Relaxed point defects in SbAl7Cu24 (Pm-3m)

Each is one defect in a periodic cell, named by the atoms that it adds and removes. Nearby atoms may have rearranged, and its site needn't be the most stable one. Unless it was free, the lattice is the bulk crystal's, which may come from another functional.

Al in place of one Sb atom (Al15Cu48Sb), relaxed in LDA:
64
Lattice="-7.1773 -7.1773 0 0 7.1773 7.1773 -7.1773 0 -7.1773" pbc="T T T"
Cu -7.177 -1.845 -5.332
Cu -5.332 0 -5.332
Al -10.766 -3.589 -3.589
Al -7.177 -3.589 -3.589
Cu -8.974 -1.797 -3.578
Cu -5.38 -1.797 -3.578
Al -7.177 0 -3.569
Al -3.589 0 -3.589
Cu -8.974 1.797 -3.578
Cu -5.38 1.797 -3.578
Cu -7.177 -5.332 -1.845
Cu -8.974 -3.578 -1.797
Cu -5.38 -3.578 -1.797
Cu -10.755 -1.797 -1.797
Cu -7.177 -1.789 -1.789
Cu -3.599 -1.797 -1.797
Cu -8.966 0 -1.789
Cu -5.389 0 -1.789
Cu -1.845 0 -1.845
Cu -10.755 1.797 -1.797
Cu -7.177 1.789 -1.789
Cu -3.599 1.797 -1.797
Cu -8.974 3.578 -1.797
Cu -5.38 3.578 -1.797
Cu -5.332 -5.332 0
Al -7.177 -3.569 0
Al -3.589 -3.589 0
Cu -8.966 -1.789 0
Cu -5.389 -1.789 0
Cu -1.845 -1.845 0
Al -10.747 0 0
Al -7.177 0 0
Al -3.608 0 0
Sb 0 0 0
Cu -8.966 1.789 0
Cu -5.389 1.789 0
Cu -1.845 1.845 0
Al -7.177 3.569 0
Al -3.589 3.589 0
Cu -5.332 5.332 0
Cu -8.974 -3.578 1.797
Cu -5.38 -3.578 1.797
Cu -10.755 -1.797 1.797
Cu -7.177 -1.789 1.789
Cu -3.599 -1.797 1.797
Cu -8.966 0 1.789
Cu -5.389 0 1.789
Cu -1.845 0 1.845
Cu -10.755 1.797 1.797
Cu -7.177 1.789 1.789
Cu -3.599 1.797 1.797
Cu 0 1.845 1.845
Cu -8.974 3.578 1.797
Cu -5.38 3.578 1.797
Cu -8.974 -1.797 3.578
Cu -5.38 -1.797 3.578
Al -7.177 0 3.569
Al -3.589 0 3.589
Cu -8.974 1.797 3.578
Cu -5.38 1.797 3.578
Al -3.589 3.589 3.589
Al 0 3.589 3.589
Cu -5.332 0 5.332
Cu 0 5.332 5.332

One Sb vacancy (Al14Cu48Sb), relaxed in LDA:
63
Lattice="-7.1773 -7.1773 0 0 7.1773 7.1773 -7.1773 0 -7.1773" pbc="T T T"
Cu -10.757 -5.378 -5.379
Cu -7.183 -1.843 -5.33
Cu -5.345 0.002 -5.334
Al -10.764 -7.175 -3.586
Al -14.351 -3.586 -3.587
Al -10.762 -3.586 -3.587
Al -7.174 -3.586 -3.587
Cu -8.971 -1.792 -3.58
Cu -5.377 -1.793 -3.572
Al -7.171 0.002 -3.564
Cu -8.971 1.796 -3.58
Cu -5.377 1.797 -3.572
Cu -7.183 -5.329 -1.844
Cu -8.971 -3.579 -1.793
Cu -5.377 -3.571 -1.794
Cu -10.757 -1.794 -1.795
Cu -7.156 -1.783 -1.783
Cu -3.596 -1.78 -1.781
Cu -8.957 0.002 -1.786
Cu -5.333 0.002 -1.754
Cu -1.88 0.002 -1.821
Cu -10.757 1.799 -1.795
Cu -7.156 1.787 -1.783
Cu -3.596 1.784 -1.781
Cu -8.971 3.584 -1.793
Cu -5.377 3.576 -1.794
Cu -5.345 -5.333 0.001
Al -10.764 -3.587 0.001
Al -7.171 -3.563 0.001
Al -3.587 -3.586 0.001
Cu -8.957 -1.785 0.002
Cu -5.333 -1.754 0.001
Cu -1.88 -1.82 0.001
Al -10.75 0.002 0.001
Al -7.149 0.002 0.001
Sb -0.034 0.002 0.001
Cu -8.956 1.79 0.001
Cu -5.333 1.758 0.001
Cu -1.88 1.825 0.001
Al -7.171 3.568 0.001
Cu -5.345 5.338 0.001
Cu -8.971 -3.579 1.796
Cu -5.377 -3.571 1.796
Cu -10.757 -1.794 1.798
Cu -7.156 -1.783 1.786
Cu -3.596 -1.78 1.784
Cu -8.956 0.002 1.789
Cu -5.333 0.002 1.757
Cu -1.88 0.002 1.824
Cu -7.156 1.787 1.786
Cu -3.596 1.784 1.783
Cu -0.006 1.848 1.847
Cu -8.971 3.584 1.796
Cu -5.377 3.575 1.796
Cu -8.971 -1.792 3.583
Cu -5.377 -1.793 3.575
Al -7.171 0.002 3.567
Al -3.587 0.002 3.589
Cu -8.971 1.796 3.583
Cu -5.377 1.797 3.575
Al -3.584 3.591 3.59
Cu -5.345 0.002 5.337
Cu -0.005 5.334 5.333
